Relaxed structures: Pnma GeS(001) on Cm ScAl3N4(010) [wurtzite (11-20)]

3 cells of GeS(001) on 2 of ScAl3N4(010), with [100] along [101]; the film is strained by +3.5% and −3.9% in the plane and −0.6% along its normal. The learned potential PET-MAD placed the film on the substrate, for up to three pairs of terminations. DFT then relaxed up to 6 Å on each side of the interface, with the rest of the substrate held and the rest of the film rigid, and the same atoms of each slab alone.

The interface (72 Al, 60 Ge, 96 N, 60 S and 24 Sc atoms), relaxed in r2SCAN+rVV10:
312
Lattice="0.0003 10.1111 0 -11.1839 0 0 0 0 56" pbc="T T F"
Sc -8.468 4.989 7.09
Sc -2.876 4.989 7.09
N -6.631 9.406 7.171
N -1.039 9.406 7.171
N -6.542 4.471 7.374
N -0.95 4.471 7.374
Al -8.17 0.13 7.541
Al -2.578 0.13 7.541
N -8.326 1.934 7.457
N -2.735 1.934 7.457
N -8.405 6.927 7.451
N -2.813 6.927 7.451
Al -6.777 7.66 7.575
Al -1.185 7.66 7.575
Al -6.7 2.709 7.668
Al -1.108 2.709 7.668
N -9.457 4.414 8.785
N -3.865 4.414 8.785
Sc -11.158 10.06 8.766
Sc -5.566 10.06 8.766
Al -9.355 2.548 8.911
Al -3.763 2.548 8.911
Al -5.61 5.096 8.864
Al -0.018 5.096 8.864
N -11.182 7.06 8.919
N -5.59 7.06 8.919
Al -9.315 7.601 8.907
Al -3.723 7.601 8.907
N -9.179 9.515 8.904
N -3.587 9.515 8.904
N -11.178 2.033 8.962
N -5.586 2.033 8.962
Sc -8.412 5.04 10.443
Sc -2.819 5.04 10.443
N -6.603 9.48 10.443
N -1.011 9.48 10.443
Al -8.343 0.035 10.511
Al -2.751 0.035 10.511
N -8.364 2.008 10.516
N -2.772 2.008 10.516
N -6.408 4.523 10.508
N -0.816 4.523 10.508
N -8.4 7.117 10.531
N -2.808 7.117 10.531
Al -6.548 7.603 10.536
Al -0.956 7.603 10.536
Al -6.498 2.615 10.552
Al -0.906 2.615 10.552
N -11.182 2.079 12.097
N -5.59 2.079 12.097
Al -9.321 2.544 12.097
Al -3.729 2.544 12.097
N -9.426 4.414 12.097
N -3.834 4.414 12.097
Al -11.147 5.108 12.097
Al -5.555 5.108 12.097
N -11.145 7.068 12.097
N -5.553 7.068 12.097
Al -9.277 7.681 12.097
Al -3.685 7.681 12.097
N -9.186 9.583 12.097
N -3.594 9.583 12.097
Sc -11.182 10.11 12.097
Sc -5.59 10.11 12.097
Al -8.351 0.052 13.697
Al -2.759 0.052 13.697
N -8.349 2.012 13.697
N -2.757 2.012 13.697
Al -6.482 2.625 13.697
Al -0.89 2.625 13.697
N -6.39 4.527 13.697
N -0.798 4.527 13.697
Sc -8.386 5.054 13.697
Sc -2.795 5.054 13.697
N -8.385 7.134 13.697
N -2.793 7.134 13.697
Al -6.525 7.6 13.697
Al -0.933 7.6 13.697
N -6.63 9.47 13.697
N -1.038 9.47 13.697
N -11.182 2.079 15.298
N -5.59 2.079 15.298
Al -9.321 2.544 15.298
Al -3.729 2.544 15.298
N -9.426 4.414 15.298
N -3.834 4.414 15.298
Al -11.147 5.108 15.298
Al -5.555 5.108 15.298
N -11.145 7.068 15.298
N -5.553 7.068 15.298
Al -9.277 7.681 15.298
Al -3.685 7.681 15.298
N -9.186 9.583 15.298
N -3.594 9.583 15.298
Sc -11.182 10.11 15.298
Sc -5.59 10.11 15.298
Al -8.351 0.052 16.899
Al -2.759 0.052 16.899
N -8.349 2.012 16.899
N -2.757 2.012 16.899
Al -6.482 2.625 16.899
Al -0.89 2.625 16.899
N -6.39 4.527 16.899
N -0.798 4.527 16.899
Sc -8.386 5.054 16.899
Sc -2.795 5.054 16.899
N -8.385 7.134 16.899
N -2.793 7.134 16.899
Al -6.525 7.6 16.899
Al -0.933 7.6 16.899
N -6.63 9.47 16.899
N -1.038 9.47 16.899
N -11.182 2.079 18.5
N -5.59 2.079 18.5
Al -9.321 2.544 18.5
Al -3.729 2.544 18.5
N -9.426 4.414 18.5
N -3.834 4.414 18.5
Al -11.147 5.108 18.5
Al -5.555 5.108 18.5
N -11.145 7.068 18.5
N -5.553 7.068 18.5
Al -9.277 7.681 18.5
Al -3.685 7.681 18.5
N -9.186 9.583 18.5
N -3.594 9.583 18.5
Sc -11.182 10.11 18.5
Sc -5.59 10.11 18.5
Al -8.346 0.057 20.096
Al -2.758 0.06 20.094
N -8.36 2.023 20.103
N -2.772 2.024 20.096
Al -6.489 2.607 20.109
Al -0.897 2.606 20.089
N -6.396 4.514 20.102
N -0.801 4.51 20.097
Sc -8.391 5.027 20.134
Sc -2.801 5.03 20.123
N -8.376 7.106 20.063
N -2.785 7.11 20.066
Al -6.532 7.617 20.083
Al -0.939 7.614 20.078
N -6.611 9.495 20.133
N -1.017 9.493 20.135
Al -9.276 7.654 21.624
Al -3.712 7.668 21.614
N -3.618 9.566 21.643
N -5.63 2.035 21.725
N -0.012 2.038 21.682
Al -9.348 2.547 21.686
Al -3.79 2.554 21.669
N -3.852 4.427 21.737
Al -11.155 5.093 21.686
Al -5.582 5.112 21.707
N -11.158 7.065 21.657
N -5.584 7.093 21.674
N -9.175 9.559 21.663
N -9.422 4.421 21.771
Sc -11.179 10.062 21.802
Sc -5.617 10.061 21.818
N -2.825 1.994 23.231
Al -0.986 2.548 23.222
N -8.375 7.04 23.214
N -2.817 7.093 23.209
Al -1 7.59 23.234
Al -8.412 0.048 23.318
Al -2.832 0.044 23.272
N -8.417 2.01 23.315
Al -6.519 2.572 23.334
N -6.406 4.468 23.307
N -0.842 4.454 23.284
Al -6.571 7.623 23.307
Sc -2.83 5.022 23.407
N -1.12 9.442 23.385
Sc -8.399 4.952 23.472
N -6.682 9.508 23.485
Al -9.49 7.731 24.486
Al -3.923 7.797 24.508
Al -9.618 2.511 24.731
Al -11.054 5.223 24.67
N -11.158 7.037 24.716
N -5.536 7.029 24.735
N -9.439 9.501 24.69
N -3.832 9.584 24.712
N -0.203 1.797 24.785
Al -3.749 2.563 24.794
Al -5.46 5.218 24.767
N -5.589 2.018 24.969
N -9.562 4.319 25.023
N -3.85 4.377 24.99
Sc -0.163 9.748 25.153
Sc -5.689 10.004 25.252
Ge -1.5 2.085 26.184
Ge -5.909 3.321 26.39
Ge -9.272 1.876 27.046
S -1.677 10.013 27.357
S -5.851 9.598 27.831
S -4.2 2.828 27.854
S -0.069 2.832 27.915
S -9.425 9.879 27.966
S -7.543 2.773 28.148
Ge -3.965 5.158 28.263
Ge -7.71 5.28 28.444
Ge -0.168 5.32 28.392
Ge -3.994 0.149 29.101
Ge -0.224 0.171 29.321
Ge -7.519 0.047 29.494
S -2.072 4.906 29.834
S -0.222 7.935 29.948
S -9.564 4.939 29.984
S -5.812 4.969 29.956
S -3.872 7.97 29.976
S -7.671 7.848 30.065
Ge -2.045 2.546 30.506
Ge -5.746 2.578 30.486
Ge -9.519 2.538 30.617
Ge -2.075 7.638 31.54
Ge -9.562 7.621 31.586
Ge -5.725 7.608 31.563
S -7.643 2.891 32.098
S -3.896 2.901 32.062
S -0.221 2.871 32.106
S -9.517 9.968 32.191
S -5.777 9.957 32.208
S -2.056 9.965 32.208
Ge -7.65 5.229 32.718
Ge -3.922 5.229 32.718
Ge -0.194 5.229 32.718
Ge -7.65 0.173 33.758
Ge -3.923 0.173 33.758
Ge -0.195 0.173 33.758
S -9.513 4.919 34.28
S -5.785 4.919 34.28
S -2.057 4.919 34.28
S -7.649 7.95 34.387
S -3.921 7.95 34.387
S -0.193 7.95 34.387
Ge -9.513 2.586 34.91
Ge -5.785 2.586 34.91
Ge -2.057 2.586 34.91
Ge -9.514 7.643 35.95
Ge -5.785 7.643 35.95
Ge -2.058 7.643 35.95
S -7.649 2.895 36.472
S -3.921 2.895 36.472
S -0.193 2.895 36.472
S -9.514 9.976 36.579
S -5.786 9.976 36.579
S -2.058 9.976 36.579
Ge -7.65 5.229 37.102
Ge -3.922 5.229 37.102
Ge -0.194 5.229 37.102
Ge -7.65 0.173 38.142
Ge -3.923 0.173 38.142
Ge -0.195 0.173 38.142
S -9.513 4.919 38.664
S -5.785 4.919 38.664
S -2.057 4.919 38.664
S -7.649 7.95 38.771
S -3.921 7.95 38.771
S -0.193 7.95 38.771
Ge -9.513 2.586 39.294
Ge -5.785 2.586 39.294
Ge -2.057 2.586 39.294
Ge -9.514 7.643 40.334
Ge -5.785 7.643 40.334
Ge -2.058 7.643 40.334
S -7.649 2.895 40.856
S -3.921 2.895 40.856
S -0.193 2.895 40.856
S -9.514 9.976 40.962
S -5.786 9.976 40.962
S -2.058 9.976 40.962
Ge -7.65 5.229 41.486
Ge -3.922 5.229 41.486
Ge -0.194 5.229 41.486
Ge -7.65 0.173 42.526
Ge -3.923 0.173 42.526
Ge -0.195 0.173 42.526
S -9.513 4.919 43.048
S -5.785 4.919 43.048
S -2.057 4.919 43.048
S -7.646 7.963 43.218
S -3.918 7.963 43.218
S -0.19 7.963 43.218
Ge -9.51 2.597 43.744
Ge -5.782 2.597 43.744
Ge -2.054 2.597 43.744
Ge -9.512 7.613 44.775
Ge -5.785 7.613 44.775
Ge -2.057 7.613 44.775
S -7.648 2.904 45.301
S -3.92 2.904 45.301
S -0.192 2.904 45.301
S -9.516 9.954 45.508
S -5.788 9.954 45.508
S -2.06 9.954 45.508
Ge -7.648 5.235 45.937
Ge -3.92 5.235 45.937
Ge -0.192 5.235 45.937
Ge -7.653 0.173 47.045
Ge -3.924 0.173 47.045
Ge -0.196 0.173 47.045
S -9.51 4.853 47.489
S -5.782 4.853 47.489
S -2.054 4.853 47.489
S -7.645 7.864 47.589
S -3.917 7.864 47.589
S -0.189 7.864 47.589
Ge -9.509 6.864 48.818
Ge -5.781 6.864 48.818
Ge -2.053 6.864 48.818

The strained slab of Pnma GeS(001) alone (60 Ge and 60 S atoms), relaxed in r2SCAN+rVV10:
120
Lattice="0.0003 10.1111 0 -11.1839 0 0 0 0 35.84" pbc="T T F"
Ge -9.519 1.823 6.87
Ge -5.791 1.823 6.868
Ge -2.063 1.823 6.87
S -7.655 2.768 8.142
S -3.927 2.768 8.142
S -0.199 2.769 8.143
S -9.519 9.887 8.114
S -5.791 9.888 8.114
S -2.063 9.887 8.114
Ge -7.656 5.205 8.615
Ge -3.928 5.205 8.615
Ge -0.2 5.206 8.614
Ge -7.656 0.15 9.678
Ge -3.928 0.149 9.679
Ge -0.2 0.149 9.678
S -9.52 4.897 10.16
S -5.792 4.896 10.16
S -2.063 4.896 10.16
S -7.656 7.921 10.275
S -3.927 7.921 10.275
S -0.199 7.921 10.275
Ge -9.519 2.515 10.818
Ge -5.791 2.514 10.818
Ge -2.063 2.514 10.818
Ge -9.52 7.611 11.838
Ge -5.792 7.612 11.838
Ge -2.063 7.612 11.838
S -7.655 2.873 12.366
S -3.927 2.873 12.366
S -0.2 2.873 12.365
S -9.52 9.948 12.502
S -5.792 9.948 12.502
S -2.064 9.948 12.502
Ge -7.656 5.213 13.018
Ge -3.928 5.213 13.018
Ge -0.2 5.213 13.018
Ge -7.657 0.156 14.058
Ge -3.929 0.156 14.058
Ge -0.201 0.156 14.058
S -9.52 4.903 14.58
S -5.792 4.903 14.58
S -2.064 4.903 14.58
S -7.655 7.934 14.687
S -3.927 7.934 14.687
S -0.199 7.934 14.687
Ge -9.519 2.569 15.21
Ge -5.791 2.569 15.21
Ge -2.063 2.569 15.21
Ge -9.52 7.626 16.25
Ge -5.792 7.626 16.25
Ge -2.064 7.626 16.25
S -7.655 2.878 16.772
S -3.927 2.878 16.772
S -0.199 2.878 16.772
S -9.52 9.959 16.878
S -5.792 9.959 16.878
S -2.064 9.959 16.878
Ge -7.656 5.213 17.402
Ge -3.928 5.213 17.402
Ge -0.2 5.213 17.402
Ge -7.657 0.156 18.442
Ge -3.929 0.156 18.442
Ge -0.201 0.156 18.442
S -9.52 4.903 18.964
S -5.792 4.903 18.964
S -2.064 4.903 18.964
S -7.655 7.934 19.071
S -3.927 7.934 19.071
S -0.199 7.934 19.071
Ge -9.519 2.569 19.594
Ge -5.791 2.569 19.594
Ge -2.063 2.569 19.594
Ge -9.52 7.626 20.634
Ge -5.792 7.626 20.634
Ge -2.064 7.626 20.634
S -7.655 2.878 21.156
S -3.927 2.878 21.156
S -0.199 2.878 21.156
S -9.52 9.959 21.262
S -5.792 9.959 21.262
S -2.064 9.959 21.262
Ge -7.656 5.213 21.786
Ge -3.928 5.213 21.786
Ge -0.2 5.213 21.786
Ge -7.657 0.156 22.826
Ge -3.929 0.156 22.826
Ge -0.201 0.156 22.826
S -9.52 4.903 23.348
S -5.792 4.903 23.348
S -2.064 4.903 23.348
S -7.652 7.946 23.518
S -3.924 7.946 23.518
S -0.196 7.946 23.518
Ge -9.516 2.58 24.044
Ge -5.788 2.58 24.044
Ge -2.06 2.58 24.044
Ge -9.519 7.596 25.075
Ge -5.791 7.596 25.075
Ge -2.063 7.596 25.075
S -7.654 2.888 25.601
S -3.926 2.888 25.601
S -0.198 2.888 25.601
S -9.522 9.937 25.808
S -5.794 9.937 25.808
S -2.066 9.937 25.808
Ge -7.654 5.218 26.237
Ge -3.926 5.218 26.237
Ge -0.198 5.218 26.237
Ge -7.659 0.157 27.345
Ge -3.931 0.157 27.345
Ge -0.203 0.157 27.345
S -9.516 4.836 27.789
S -5.788 4.836 27.789
S -2.06 4.836 27.789
S -7.651 7.847 27.889
S -3.923 7.847 27.889
S -0.195 7.847 27.889
Ge -9.515 6.847 29.118
Ge -5.788 6.847 29.118
Ge -2.059 6.847 29.118
